Relaxed structures from a DFT study of Cu at the Σ11 (113)[1-10] symmetric tilt grain boundary in fcc Al

They can include metastable forms and reference structures, such as a clean host or a free molecule. Learned potentials proposed many of the starting structures, and made any amorphous part.

A periodic cell (153 Al and 1 Cu atoms), relaxed in r2SCAN with the first 21 atoms held:
154
Lattice="9.8863 4.6841 0 0 9.3683 0 0 0 26.8784" pbc="T T T"
Al 2.118 2.366 0
Al 4.943 2.366 0
Al 0.706 7.05 0
Al 3.531 7.05 0
Al 6.355 7.05 0
Al 9.18 7.05 0
Al 7.768 11.734 0
Al 2.118 4.904 1.335
Al 4.943 4.904 1.335
Al 7.768 4.904 1.335
Al 0.706 9.588 1.335
Al 3.531 9.588 1.335
Al 6.355 9.588 1.335
Al 9.18 9.588 1.335
Al 2.118 4.904 25.543
Al 4.943 4.904 25.543
Al 7.768 4.904 25.543
Al 0.706 9.588 25.543
Al 3.531 9.588 25.543
Al 6.355 9.588 25.543
Al 9.18 9.588 25.543
Al 0.707 2.768 2.47
Al 3.531 2.767 2.469
Al 2.118 7.453 2.471
Al 4.945 7.453 2.471
Al 7.769 7.453 2.47
Al 6.356 12.138 2.471
Al 9.181 12.139 2.472
Al 0.704 5.328 3.722
Al 3.53 5.327 3.721
Al 6.356 5.328 3.722
Al 9.179 5.328 3.721
Al 2.117 10.011 3.722
Al 4.942 10.012 3.721
Al 7.767 10.014 3.723
Al 2.119 3.192 4.904
Al 4.943 3.193 4.904
Al 0.704 7.88 4.906
Al 3.53 7.88 4.903
Al 6.358 7.879 4.906
Al 9.181 7.879 4.906
Al 7.768 12.564 4.906
Al 0.708 1.064 6.135
Al 2.117 5.749 6.13
Al 4.947 5.747 6.13
Al 7.77 5.747 6.134
Al 3.531 10.435 6.138
Al 6.355 10.432 6.135
Al 9.179 10.433 6.135
Al 0.706 3.613 7.325
Al 3.531 3.618 7.33
Al 6.354 3.613 7.323
Al 2.115 8.302 7.321
Al 4.943 8.301 7.32
Al 7.768 8.298 7.326
Al 9.177 12.982 7.326
Al 3.532 6.177 8.532
Al 2.12 1.489 8.563
Al 0.714 6.163 8.555
Al 6.348 6.161 8.555
Al 9.175 6.163 8.553
Al 7.773 10.847 8.551
Al 4.941 10.857 8.562
Al 7.753 4.028 9.745
Al 0.704 8.712 9.734
Al 3.53 8.713 9.736
Al 6.357 8.711 9.733
Al 9.197 8.711 9.746
Al 2.138 4.04 9.754
Al 4.925 4.041 9.753
Al 0.698 1.905 10.974
Al 3.532 1.944 10.997
Al 2.144 6.567 10.988
Al 4.919 6.565 10.984
Al 7.75 6.582 10.984
Al 6.365 11.271 10.976
Al 9.2 11.267 10.987
Cu 3.531 4.452 11.985
Al 0.793 4.46 12.127
Al 6.263 4.459 12.126
Al 9.158 4.458 12.109
Al 2.116 9.142 12.101
Al 4.941 9.138 12.098
Al 7.785 9.138 12.109
Al 2.141 2.33 13.412
Al 0.714 7.005 13.438
Al 3.542 6.97 13.396
Al 6.372 7.002 13.437
Al 9.201 7.005 13.434
Al 4.944 11.691 13.41
Al 7.771 11.687 13.432
Al 3.552 4.468 14.604
Al 0.713 4.461 14.774
Al 6.396 4.46 14.772
Al 9.211 4.464 14.769
Al 2.147 9.147 14.759
Al 4.963 9.145 14.76
Al 7.786 9.148 14.769
Al 0.727 1.913 15.89
Al 3.548 1.935 15.864
Al 2.143 6.587 15.871
Al 4.954 6.587 15.87
Al 7.787 6.602 15.897
Al 6.37 11.278 15.892
Al 9.196 11.285 15.9
Al 2.149 4.041 17.114
Al 4.951 4.04 17.113
Al 0.731 8.718 17.148
Al 3.551 8.722 17.137
Al 6.371 8.719 17.148
Al 7.788 4.037 17.151
Al 9.199 8.722 17.152
Al 2.137 1.491 18.319
Al 0.723 6.17 18.321
Al 3.545 6.172 18.315
Al 6.367 6.171 18.322
Al 9.198 6.173 18.326
Al 4.955 10.859 18.32
Al 7.779 10.856 18.326
Al 0.723 3.619 19.547
Al 3.542 3.619 19.547
Al 6.362 3.617 19.547
Al 2.132 8.298 19.552
Al 4.954 8.298 19.554
Al 7.779 8.3 19.556
Al 9.193 12.984 19.557
Al 0.717 1.065 20.741
Al 2.128 5.749 20.74
Al 4.951 5.75 20.741
Al 7.776 5.748 20.742
Al 3.542 10.432 20.742
Al 6.364 10.433 20.741
Al 9.19 10.431 20.743
Al 2.126 3.193 21.97
Al 4.95 3.193 21.971
Al 0.713 7.876 21.972
Al 3.539 7.875 21.972
Al 6.362 7.877 21.973
Al 9.188 7.876 21.971
Al 7.773 12.559 21.971
Al 0.708 5.327 23.153
Al 3.534 5.327 23.153
Al 6.357 5.327 23.153
Al 9.183 5.327 23.154
Al 2.122 10.011 23.154
Al 4.947 10.012 23.154
Al 7.769 10.011 23.154
Al 0.709 2.767 24.408
Al 3.534 2.768 24.409
Al 2.121 7.451 24.408
Al 4.947 7.451 24.407
Al 7.77 7.451 24.408
Al 6.358 12.135 24.408
Al 9.183 12.134 24.408

A periodic cell (153 Al and 1 Cu atoms), relaxed in r2SCAN with the first 21 atoms held:
154
Lattice="9.8863 4.6841 0 0 9.3683 0 0 0 26.8784" pbc="T T T"
Al 2.118 2.366 0
Al 4.943 2.366 0
Al 0.706 7.05 0
Al 3.531 7.05 0
Al 6.355 7.05 0
Al 9.18 7.05 0
Al 7.768 11.734 0
Al 2.118 4.904 1.335
Al 4.943 4.904 1.335
Al 7.768 4.904 1.335
Al 0.706 9.588 1.335
Al 3.531 9.588 1.335
Al 6.355 9.588 1.335
Al 9.18 9.588 1.335
Al 2.118 4.904 25.543
Al 4.943 4.904 25.543
Al 7.768 4.904 25.543
Al 0.706 9.588 25.543
Al 3.531 9.588 25.543
Al 6.355 9.588 25.543
Al 9.18 9.588 25.543
Al 0.709 2.767 2.469
Al 3.53 2.769 2.47
Al 2.119 7.453 2.469
Al 4.945 7.453 2.471
Al 7.769 7.454 2.47
Al 6.356 12.138 2.469
Al 9.18 12.138 2.468
Al 0.705 5.33 3.72
Al 3.532 5.327 3.72
Al 6.355 5.327 3.719
Al 9.181 5.329 3.72
Al 2.118 10.014 3.721
Al 4.941 10.014 3.719
Al 7.767 10.014 3.719
Al 2.121 3.196 4.91
Al 4.942 3.194 4.905
Al 0.706 7.881 4.902
Al 3.532 7.879 4.903
Al 6.355 7.877 4.902
Al 9.184 7.878 4.907
Al 7.769 12.562 4.901
Al 0.711 1.071 6.138
Al 4.937 5.741 6.136
Al 7.768 5.745 6.128
Al 2.121 5.753 6.124
Al 3.53 10.439 6.137
Al 6.358 10.429 6.127
Al 9.188 10.428 6.136
Al 6.349 3.61 7.317
Al 2.118 8.295 7.323
Al 4.94 8.291 7.316
Al 7.775 8.294 7.319
Al 9.183 12.977 7.315
Al 0.729 3.624 7.351
Al 3.51 3.623 7.351
Al 6.345 6.16 8.542
Al 9.175 6.163 8.535
Al 4.95 10.842 8.536
Al 7.781 10.845 8.544
Al 2.12 1.521 8.561
Al 0.729 6.139 8.563
Al 3.509 6.134 8.563
Cu 2.119 4.044 9.718
Al 4.905 4.026 9.715
Al 7.763 4.033 9.718
Al 0.71 8.718 9.715
Al 3.528 8.716 9.714
Al 6.362 8.714 9.72
Al 9.221 8.714 9.718
Al 0.726 1.932 10.941
Al 3.513 1.929 10.939
Al 2.119 6.573 10.946
Al 4.945 6.597 10.966
Al 7.775 6.595 10.962
Al 6.349 11.279 10.96
Al 9.18 11.283 10.966
Al 0.731 4.45 12.05
Al 3.502 4.45 12.051
Al 6.337 4.463 12.088
Al 9.182 4.466 12.091
Al 2.116 9.149 12.083
Al 4.937 9.146 12.091
Al 7.782 9.145 12.089
Al 2.131 2.31 13.422
Al 0.72 6.997 13.412
Al 3.541 6.995 13.411
Al 6.368 7.005 13.422
Al 9.2 7.007 13.412
Al 4.951 11.688 13.414
Al 7.781 11.69 13.425
Al 0.728 4.465 14.736
Al 3.556 4.465 14.737
Al 6.38 4.466 14.754
Al 9.205 4.467 14.757
Al 2.145 9.149 14.752
Al 7.792 9.15 14.755
Al 4.967 9.15 14.758
Al 0.723 1.922 15.883
Al 3.549 1.919 15.884
Al 2.136 6.599 15.882
Al 4.958 6.602 15.886
Al 7.785 6.604 15.887
Al 6.372 11.285 15.887
Al 9.198 11.285 15.884
Al 2.138 4.045 17.135
Al 4.96 4.042 17.139
Al 7.788 4.042 17.144
Al 0.727 8.726 17.141
Al 3.55 8.725 17.142
Al 6.375 8.726 17.144
Al 9.201 8.728 17.138
Al 2.134 1.493 18.322
Al 0.721 6.176 18.323
Al 3.546 6.177 18.322
Al 6.37 6.178 18.322
Al 9.195 6.177 18.323
Al 4.957 10.86 18.324
Al 7.782 10.861 18.323
Al 0.718 3.622 19.551
Al 3.542 3.622 19.552
Al 6.366 3.62 19.552
Al 2.131 8.303 19.553
Al 4.956 8.304 19.553
Al 7.78 8.304 19.552
Al 9.193 12.988 19.553
Al 0.716 1.067 20.743
Al 2.128 5.752 20.742
Al 4.953 5.751 20.741
Al 7.777 5.752 20.742
Al 3.541 10.436 20.743
Al 6.365 10.435 20.742
Al 9.189 10.435 20.743
Al 2.126 3.196 21.972
Al 4.95 3.194 21.971
Al 0.713 7.878 21.972
Al 3.539 7.879 21.971
Al 6.362 7.878 21.972
Al 9.187 7.878 21.972
Al 7.774 12.561 21.972
Al 0.708 5.328 23.154
Al 3.534 5.329 23.153
Al 6.359 5.329 23.154
Al 9.183 5.329 23.154
Al 2.121 10.014 23.156
Al 4.947 10.014 23.154
Al 7.77 10.012 23.154
Al 0.709 2.768 24.41
Al 3.534 2.768 24.409
Al 2.121 7.452 24.408
Al 4.947 7.452 24.407
Al 7.771 7.451 24.409
Al 6.358 12.135 24.408
Al 9.183 12.135 24.409

A periodic cell (153 Al and 1 Cu atoms), relaxed in r2SCAN with the first 21 atoms held:
154
Lattice="9.8863 4.6841 0 0 9.3683 0 0 0 26.8784" pbc="T T T"
Al 2.118 2.366 0
Al 4.943 2.366 0
Al 0.706 7.05 0
Al 3.531 7.05 0
Al 6.355 7.05 0
Al 9.18 7.05 0
Al 7.768 11.734 0
Al 2.118 4.904 1.335
Al 4.943 4.904 1.335
Al 7.768 4.904 1.335
Al 0.706 9.588 1.335
Al 3.531 9.588 1.335
Al 6.355 9.588 1.335
Al 9.18 9.588 1.335
Al 2.118 4.904 25.543
Al 4.943 4.904 25.543
Al 7.768 4.904 25.543
Al 0.706 9.588 25.543
Al 3.531 9.588 25.543
Al 6.355 9.588 25.543
Al 9.18 9.588 25.543
Al 0.708 2.766 2.471
Al 3.533 2.767 2.47
Al 2.119 7.451 2.468
Al 4.944 7.454 2.471
Al 7.768 7.452 2.47
Al 6.356 12.136 2.468
Al 9.18 12.135 2.469
Al 0.705 5.327 3.72
Al 3.531 5.327 3.721
Al 6.356 5.328 3.721
Al 9.181 5.326 3.721
Al 2.118 10.011 3.721
Al 4.941 10.013 3.721
Al 7.766 10.013 3.72
Al 2.121 3.19 4.904
Al 4.944 3.193 4.903
Al 0.706 7.877 4.903
Al 3.53 7.877 4.903
Al 6.355 7.878 4.903
Al 9.18 7.877 4.903
Al 7.769 12.561 4.902
Al 0.709 1.063 6.14
Al 2.119 5.745 6.133
Al 4.943 5.745 6.132
Al 7.772 5.746 6.136
Al 3.53 10.43 6.135
Al 6.357 10.43 6.131
Al 9.181 10.43 6.133
Al 0.707 3.615 7.313
Al 3.525 3.606 7.325
Al 6.355 3.611 7.318
Al 2.117 8.302 7.324
Al 4.944 8.295 7.317
Al 7.772 8.293 7.325
Al 9.182 12.985 7.324
Al 3.528 6.158 8.548
Al 6.364 6.162 8.549
Al 4.936 10.846 8.547
Al 7.771 10.844 8.548
Al 2.101 1.487 8.581
Al 0.706 6.159 8.556
Al 9.199 6.171 8.58
Al 2.099 4 9.741
Al 4.936 4.028 9.728
Al 7.766 4.028 9.721
Al 0.707 8.739 9.733
Al 3.534 8.709 9.722
Al 6.365 8.713 9.729
Al 9.2 8.688 9.743
Cu 0.707 1.888 10.961
Al 3.49 1.914 10.968
Al 2.114 6.589 10.972
Al 4.949 6.593 10.972
Al 7.81 6.602 10.971
Al 6.352 11.279 10.97
Al 9.187 11.274 10.973
Al 0.705 4.395 12.074
Al 3.535 4.463 12.104
Al 6.371 4.467 12.098
Al 9.204 4.498 12.072
Al 7.763 9.149 12.104
Al 2.092 9.18 12.071
Al 4.924 9.15 12.097
Al 2.117 2.306 13.394
Al 0.718 7.006 13.41
Al 3.541 7.004 13.426
Al 6.377 7.004 13.424
Al 9.204 6.988 13.393
Al 4.946 11.69 13.423
Al 7.784 11.693 13.426
Al 0.73 4.462 14.739
Al 9.202 4.47 14.741
Al 2.142 9.153 14.741
Al 3.556 4.466 14.763
Al 6.379 4.468 14.76
Al 7.79 9.149 14.763
Al 4.966 9.15 14.76
Al 0.722 1.919 15.874
Al 3.545 1.919 15.885
Al 2.134 6.604 15.882
Al 4.96 6.604 15.892
Al 7.787 6.604 15.886
Al 6.374 11.288 15.89
Al 9.199 11.289 15.881
Al 2.135 4.042 17.14
Al 4.963 4.043 17.147
Al 7.789 4.042 17.143
Al 0.725 8.728 17.134
Al 3.547 8.726 17.144
Al 6.374 8.728 17.147
Al 9.201 8.726 17.139
Al 2.131 1.494 18.322
Al 0.721 6.177 18.321
Al 3.545 6.176 18.326
Al 6.37 6.178 18.324
Al 9.194 6.178 18.321
Al 4.956 10.861 18.323
Al 7.782 10.861 18.323
Al 0.718 3.621 19.551
Al 3.541 3.621 19.553
Al 6.367 3.621 19.554
Al 2.131 8.303 19.554
Al 4.954 8.304 19.554
Al 7.78 8.304 19.553
Al 9.193 12.987 19.553
Al 0.717 1.068 20.743
Al 2.128 5.75 20.742
Al 4.952 5.752 20.743
Al 7.777 5.752 20.742
Al 3.54 10.435 20.743
Al 6.366 10.435 20.743
Al 9.19 10.435 20.743
Al 2.125 3.195 21.972
Al 4.949 3.194 21.972
Al 0.714 7.878 21.974
Al 3.538 7.878 21.972
Al 6.362 7.878 21.973
Al 9.187 7.879 21.972
Al 7.775 12.562 21.973
Al 0.709 5.329 23.153
Al 3.533 5.329 23.153
Al 6.359 5.329 23.155
Al 9.183 5.33 23.154
Al 2.122 10.014 23.154
Al 4.947 10.013 23.154
Al 7.771 10.012 23.154
Al 0.71 2.767 24.409
Al 3.533 2.767 24.409
Al 2.122 7.453 24.41
Al 4.946 7.451 24.408
Al 7.771 7.451 24.409
Al 6.358 12.135 24.41
Al 9.183 12.136 24.41

A periodic cell (153 Al and 1 Cu atoms), relaxed in r2SCAN with the first 21 atoms held:
154
Lattice="9.8863 4.6841 0 0 9.3683 0 0 0 26.8784" pbc="T T T"
Al 2.118 2.366 0
Al 4.943 2.366 0
Al 0.706 7.05 0
Al 3.531 7.05 0
Al 6.355 7.05 0
Al 9.18 7.05 0
Al 7.768 11.734 0
Al 2.118 4.904 1.335
Al 4.943 4.904 1.335
Al 7.768 4.904 1.335
Al 0.706 9.588 1.335
Al 3.531 9.588 1.335
Al 6.355 9.588 1.335
Al 9.18 9.588 1.335
Al 2.118 4.904 25.543
Al 4.943 4.904 25.543
Al 7.768 4.904 25.543
Al 0.706 9.588 25.543
Al 3.531 9.588 25.543
Al 6.355 9.588 25.543
Al 9.18 9.588 25.543
Al 0.706 2.768 2.467
Al 3.531 2.768 2.468
Al 2.118 7.454 2.469
Al 4.942 7.454 2.469
Al 7.768 7.452 2.468
Al 6.357 12.137 2.468
Al 9.181 12.137 2.47
Al 0.703 5.328 3.722
Al 3.53 5.328 3.721
Al 6.355 5.328 3.719
Al 9.179 5.327 3.719
Al 2.117 10.011 3.719
Al 4.942 10.013 3.72
Al 7.766 10.013 3.721
Al 2.117 3.191 4.904
Al 4.944 3.193 4.904
Al 0.704 7.876 4.903
Al 3.53 7.876 4.902
Al 6.354 7.879 4.903
Al 9.178 7.877 4.903
Al 7.767 12.562 4.901
Al 0.706 1.06 6.13
Al 2.117 5.747 6.132
Al 4.944 5.747 6.132
Al 7.768 5.747 6.131
Al 3.529 10.43 6.132
Al 6.354 10.431 6.132
Al 9.179 10.431 6.132
Al 0.704 3.614 7.319
Al 3.529 3.612 7.319
Al 6.354 3.613 7.319
Al 2.115 8.298 7.321
Al 4.94 8.299 7.32
Al 7.764 8.299 7.319
Al 9.178 12.982 7.319
Al 0.704 6.169 8.55
Al 6.353 6.165 8.547
Al 7.765 10.85 8.547
Al 2.118 1.485 8.556
Al 3.529 6.168 8.55
Al 9.181 6.165 8.553
Al 4.938 10.851 8.552
Al 2.118 4.038 9.723
Al 4.935 4.025 9.734
Al 7.764 4.031 9.731
Al 0.706 8.722 9.736
Al 3.527 8.723 9.736
Al 6.355 8.716 9.728
Al 9.183 8.712 9.733
Al 0.727 1.918 11.007
Al 3.507 1.918 11.01
Al 2.117 6.597 10.987
Al 4.942 6.59 10.976
Al 7.775 6.588 10.981
Al 6.345 11.273 10.98
Al 9.177 11.276 10.977
Al 3.51 4.449 12.111
Al 6.338 4.45 12.109
Al 0.715 4.451 12.111
Al 9.171 4.453 12.107
Al 4.941 9.137 12.106
Al 7.775 9.134 12.109
Al 2.114 9.173 12.121
Cu 2.128 2.462 13.434
Al 0.716 6.997 13.437
Al 3.541 6.997 13.435
Al 6.381 6.994 13.436
Al 9.257 6.987 13.438
Al 4.886 11.671 13.434
Al 7.762 11.681 13.434
Al 0.743 4.454 14.765
Al 3.541 4.458 14.764
Al 6.367 4.458 14.765
Al 9.2 4.461 14.768
Al 4.97 9.144 14.767
Al 7.804 9.141 14.765
Al 2.142 9.187 14.751
Al 0.745 1.927 15.862
Al 3.528 1.928 15.863
Al 2.136 6.609 15.885
Al 4.961 6.6 15.896
Al 7.794 6.598 15.891
Al 6.364 11.284 15.89
Al 9.197 11.285 15.896
Al 4.959 4.036 17.142
Al 7.788 4.04 17.145
Al 0.73 8.733 17.139
Al 3.549 8.731 17.141
Al 6.377 8.723 17.146
Al 9.204 8.719 17.144
Al 2.138 4.046 17.154
Al 2.133 1.494 18.318
Al 0.721 6.178 18.325
Al 3.547 6.178 18.326
Al 6.372 6.176 18.326
Al 9.199 6.176 18.32
Al 4.957 10.858 18.322
Al 7.784 10.858 18.326
Al 0.717 3.618 19.557
Al 3.543 3.619 19.558
Al 6.37 3.618 19.556
Al 2.132 8.303 19.554
Al 4.955 8.305 19.557
Al 7.778 8.304 19.557
Al 9.193 12.987 19.556
Al 0.716 1.066 20.744
Al 2.13 5.75 20.745
Al 4.954 5.751 20.744
Al 7.778 5.752 20.744
Al 3.541 10.434 20.745
Al 6.365 10.434 20.744
Al 9.189 10.434 20.744
Al 2.126 3.194 21.973
Al 4.95 3.193 21.975
Al 0.713 7.876 21.973
Al 3.539 7.876 21.974
Al 6.362 7.878 21.974
Al 9.185 7.877 21.973
Al 7.775 12.562 21.973
Al 0.709 5.326 23.154
Al 3.534 5.328 23.154
Al 6.357 5.33 23.155
Al 9.182 5.329 23.154
Al 2.123 10.013 23.154
Al 4.947 10.012 23.155
Al 7.771 10.012 23.155
Al 0.709 2.768 24.411
Al 3.534 2.769 24.411
Al 2.121 7.45 24.409
Al 4.946 7.451 24.409
Al 7.769 7.452 24.41
Al 6.358 12.135 24.411
Al 9.183 12.134 24.41

A periodic cell (154 Al and 1 Cu atoms), relaxed in r2SCAN with the first 21 atoms held:
155
Lattice="9.8863 4.6841 0 0 9.3683 0 0 0 26.8784" pbc="T T T"
Al 2.118 2.366 0
Al 4.943 2.366 0
Al 0.706 7.05 0
Al 3.531 7.05 0
Al 6.355 7.05 0
Al 9.18 7.05 0
Al 7.768 11.734 0
Al 2.118 4.904 1.335
Al 4.943 4.904 1.335
Al 7.768 4.904 1.335
Al 0.706 9.588 1.335
Al 3.531 9.588 1.335
Al 6.355 9.588 1.335
Al 9.18 9.588 1.335
Al 2.118 4.904 25.543
Al 4.943 4.904 25.543
Al 7.768 4.904 25.543
Al 0.706 9.588 25.543
Al 3.531 9.588 25.543
Al 6.355 9.588 25.543
Al 9.18 9.588 25.543
Al 0.707 2.77 2.46
Al 3.532 2.77 2.459
Al 2.12 7.454 2.459
Al 4.944 7.455 2.46
Al 7.768 7.456 2.458
Al 6.358 12.138 2.458
Al 9.181 12.139 2.459
Al 0.706 5.33 3.708
Al 3.532 5.332 3.707
Al 6.355 5.33 3.708
Al 9.179 5.332 3.708
Al 2.119 10.014 3.709
Al 4.944 10.015 3.71
Al 7.768 10.016 3.71
Al 2.123 3.195 4.881
Al 4.944 3.197 4.885
Al 0.705 7.879 4.882
Al 3.534 7.881 4.883
Al 6.356 7.881 4.883
Al 9.182 7.88 4.884
Al 7.769 12.563 4.886
Al 0.707 1.064 6.108
Al 2.123 5.749 6.108
Al 4.946 5.749 6.111
Al 7.767 5.75 6.112
Al 3.538 10.435 6.114
Al 6.358 10.435 6.116
Al 9.179 10.434 6.112
Al 0.715 3.616 7.281
Al 3.537 3.615 7.294
Al 6.354 3.611 7.302
Al 2.111 8.3 7.281
Al 4.943 8.302 7.294
Al 7.768 8.301 7.293
Al 9.176 12.983 7.294
Al 2.119 1.493 8.514
Al 0.707 6.176 8.514
Al 3.533 6.165 8.513
Al 6.356 6.164 8.516
Al 9.179 6.165 8.513
Al 4.947 10.854 8.538
Al 7.766 10.852 8.539
Al 2.133 4.046 9.697
Al 4.951 4.019 9.71
Al 7.761 4.018 9.71
Al 0.696 8.73 9.695
Al 3.501 8.722 9.658
Al 6.357 8.716 9.691
Al 9.214 8.723 9.656
Al 0.712 1.936 10.942
Al 2.117 6.621 10.944
Al 4.947 6.577 10.929
Al 7.766 6.575 10.927
Al 3.513 1.926 10.95
Al 6.357 11.241 11.032
Al 9.205 11.294 10.951
Al 4.795 9.036 12.017
Al 7.92 9.033 12.01
Al 0.744 4.477 12.093
Al 3.515 4.512 12.079
Al 6.357 4.505 12.084
Al 9.197 4.51 12.076
Al 2.083 9.162 12.094
Al 2.106 2.323 13.437
Al 4.838 2.553 13.434
Al 0.742 7.009 13.435
Al 3.524 6.979 13.435
Al 6.365 7.021 13.436
Al 9.209 6.981 13.433
Cu 6.365 10.102 13.438
Al 7.898 11.918 13.436
Al 0.761 4.479 14.778
Al 3.532 4.512 14.797
Al 6.372 4.504 14.79
Al 9.211 4.513 14.795
Al 2.096 9.165 14.778
Al 4.804 9.036 14.863
Al 7.936 9.04 14.859
Al 6.366 11.246 15.842
Al 0.72 1.942 15.932
Al 3.521 1.93 15.922
Al 2.129 6.626 15.93
Al 4.958 6.58 15.944
Al 7.778 6.583 15.942
Al 9.214 11.3 15.921
Al 2.143 4.05 17.181
Al 4.963 4.021 17.168
Al 7.775 4.022 17.168
Al 0.707 8.735 17.18
Al 3.511 8.727 17.22
Al 6.37 8.717 17.185
Al 9.225 8.726 17.219
Al 4.956 10.857 18.335
Al 7.774 10.857 18.336
Al 2.129 1.497 18.361
Al 0.718 6.182 18.36
Al 3.542 6.17 18.361
Al 6.367 6.169 18.358
Al 9.19 6.17 18.361
Al 0.722 3.616 19.593
Al 3.543 3.616 19.581
Al 6.363 3.611 19.574
Al 2.118 8.302 19.594
Al 4.951 8.302 19.58
Al 7.776 8.302 19.581
Al 9.183 12.985 19.581
Al 0.712 1.064 20.769
Al 2.128 5.747 20.769
Al 4.952 5.749 20.765
Al 7.774 5.75 20.765
Al 3.542 10.433 20.763
Al 6.364 10.435 20.759
Al 9.184 10.433 20.761
Al 2.126 3.191 21.994
Al 4.949 3.192 21.991
Al 0.708 7.874 21.993
Al 3.536 7.877 21.992
Al 6.359 7.877 21.993
Al 9.184 7.876 21.994
Al 7.771 12.56 21.992
Al 0.708 5.327 23.165
Al 3.533 5.329 23.168
Al 6.359 5.329 23.166
Al 9.181 5.328 23.166
Al 2.12 10.012 23.166
Al 4.945 10.013 23.163
Al 7.769 10.015 23.164
Al 0.709 2.767 24.418
Al 3.533 2.767 24.418
Al 2.12 7.45 24.418
Al 4.946 7.452 24.418
Al 7.769 7.45 24.419
Al 6.356 12.135 24.42
Al 9.182 12.136 24.418

A periodic cell (154 Al and 1 Cu atoms), relaxed in r2SCAN with the first 21 atoms held:
155
Lattice="9.8863 4.6841 0 0 9.3683 0 0 0 26.8784" pbc="T T T"
Al 2.118 2.366 0
Al 4.943 2.366 0
Al 0.706 7.05 0
Al 3.531 7.05 0
Al 6.355 7.05 0
Al 9.18 7.05 0
Al 7.768 11.734 0
Al 2.118 4.904 1.335
Al 4.943 4.904 1.335
Al 7.768 4.904 1.335
Al 0.706 9.588 1.335
Al 3.531 9.588 1.335
Al 6.355 9.588 1.335
Al 9.18 9.588 1.335
Al 2.118 4.904 25.543
Al 4.943 4.904 25.543
Al 7.768 4.904 25.543
Al 0.706 9.588 25.543
Al 3.531 9.588 25.543
Al 6.355 9.588 25.543
Al 9.18 9.588 25.543
Al 0.705 2.77 2.457
Al 3.527 2.768 2.457
Al 2.118 7.455 2.458
Al 4.943 7.454 2.458
Al 7.767 7.454 2.457
Al 6.355 12.138 2.458
Al 9.179 12.137 2.457
Al 0.701 5.33 3.705
Al 3.527 5.33 3.706
Al 6.353 5.329 3.703
Al 9.178 5.329 3.704
Al 2.115 10.013 3.707
Al 4.939 10.015 3.708
Al 7.763 10.016 3.707
Al 2.115 3.192 4.882
Al 4.94 3.193 4.883
Al 0.703 7.877 4.88
Al 3.529 7.878 4.878
Al 6.353 7.881 4.88
Al 9.175 7.879 4.879
Al 7.763 12.561 4.879
Al 0.706 1.064 6.104
Al 2.112 5.745 6.104
Al 4.941 5.748 6.101
Al 7.76 5.746 6.094
Al 3.529 10.431 6.105
Al 6.348 10.44 6.116
Al 9.173 10.429 6.105
Al 0.698 3.607 7.294
Al 3.528 3.612 7.29
Al 6.353 3.615 7.289
Al 2.11 8.293 7.278
Al 4.942 8.302 7.282
Al 7.762 8.306 7.29
Al 9.169 12.98 7.279
Al 2.12 1.474 8.518
Al 0.693 6.15 8.5
Al 3.527 6.169 8.498
Al 6.346 6.169 8.505
Al 9.15 6.165 8.486
Al 4.917 10.864 8.543
Al 7.758 10.863 8.514
Al 2.13 4.014 9.682
Al 4.945 4.028 9.69
Al 7.762 4.027 9.697
Al 0.683 8.684 9.662
Al 3.533 8.733 9.666
Al 9.17 8.731 9.712
Al 6.352 8.752 9.691
Al 0.636 1.868 10.827
Al 2.085 6.516 10.886
Al 7.73 6.617 10.926
Al 4.96 6.669 10.906
Al 6.324 11.313 10.95
Al 9.179 11.259 10.961
Al 3.425 1.95 11.128
Al 3.664 4.644 12.001
Al 2.162 8.909 11.994
Al 0.779 4.333 12.114
Al 6.414 4.496 12.09
Al 9.199 4.454 12.083
Al 4.927 9.176 12.091
Al 7.728 9.21 12.082
Al 1.201 1.398 13.421
Al 0.703 6.875 13.435
Al 3.521 7.026 13.432
Al 6.224 7.011 13.434
Al 8.834 7.141 13.429
Al 5.056 11.693 13.437
Al 7.813 11.724 13.436
Cu 2.73 3.096 13.462
Al 0.802 4.353 14.77
Al 6.449 4.507 14.783
Al 9.231 4.461 14.79
Al 4.963 9.184 14.783
Al 7.767 9.216 14.794
Al 3.703 4.66 14.873
Al 2.199 8.933 14.871
Al 3.463 1.96 15.767
Al 7.762 6.633 15.945
Al 6.352 11.324 15.922
Al 9.203 11.275 15.916
Al 0.673 1.884 16.032
Al 2.111 6.537 15.984
Al 4.988 6.686 15.972
Al 2.155 4.028 17.198
Al 4.973 4.041 17.189
Al 7.791 4.043 17.181
Al 0.715 8.7 17.211
Al 3.56 8.746 17.21
Al 9.2 8.74 17.167
Al 6.381 8.765 17.187
Al 4.942 10.875 18.336
Al 2.141 1.488 18.354
Al 0.716 6.165 18.376
Al 3.552 6.183 18.379
Al 6.372 6.184 18.371
Al 9.177 6.18 18.383
Al 7.779 10.873 18.361
Al 0.717 3.615 19.581
Al 3.546 3.622 19.587
Al 6.37 3.622 19.587
Al 2.131 8.303 19.595
Al 4.963 8.309 19.593
Al 7.782 8.314 19.585
Al 9.19 12.99 19.594
Al 0.72 1.071 20.77
Al 2.128 5.75 20.773
Al 4.955 5.754 20.776
Al 7.775 5.754 20.782
Al 3.545 10.437 20.77
Al 6.362 10.441 20.761
Al 9.187 10.434 20.771
Al 2.124 3.197 21.994
Al 4.949 3.195 21.996
Al 0.713 7.878 21.997
Al 3.54 7.879 22
Al 6.364 7.884 21.996
Al 9.184 7.881 21.997
Al 7.774 12.563 21.997
Al 0.709 5.331 23.169
Al 3.534 5.33 23.169
Al 6.359 5.332 23.172
Al 9.184 5.329 23.169
Al 2.122 10.016 23.167
Al 4.947 10.015 23.166
Al 7.769 10.015 23.17
Al 0.709 2.768 24.42
Al 3.534 2.768 24.42
Al 2.122 7.451 24.421
Al 4.949 7.453 24.419
Al 7.772 7.452 24.42
Al 6.357 12.135 24.42
Al 9.184 12.136 24.421
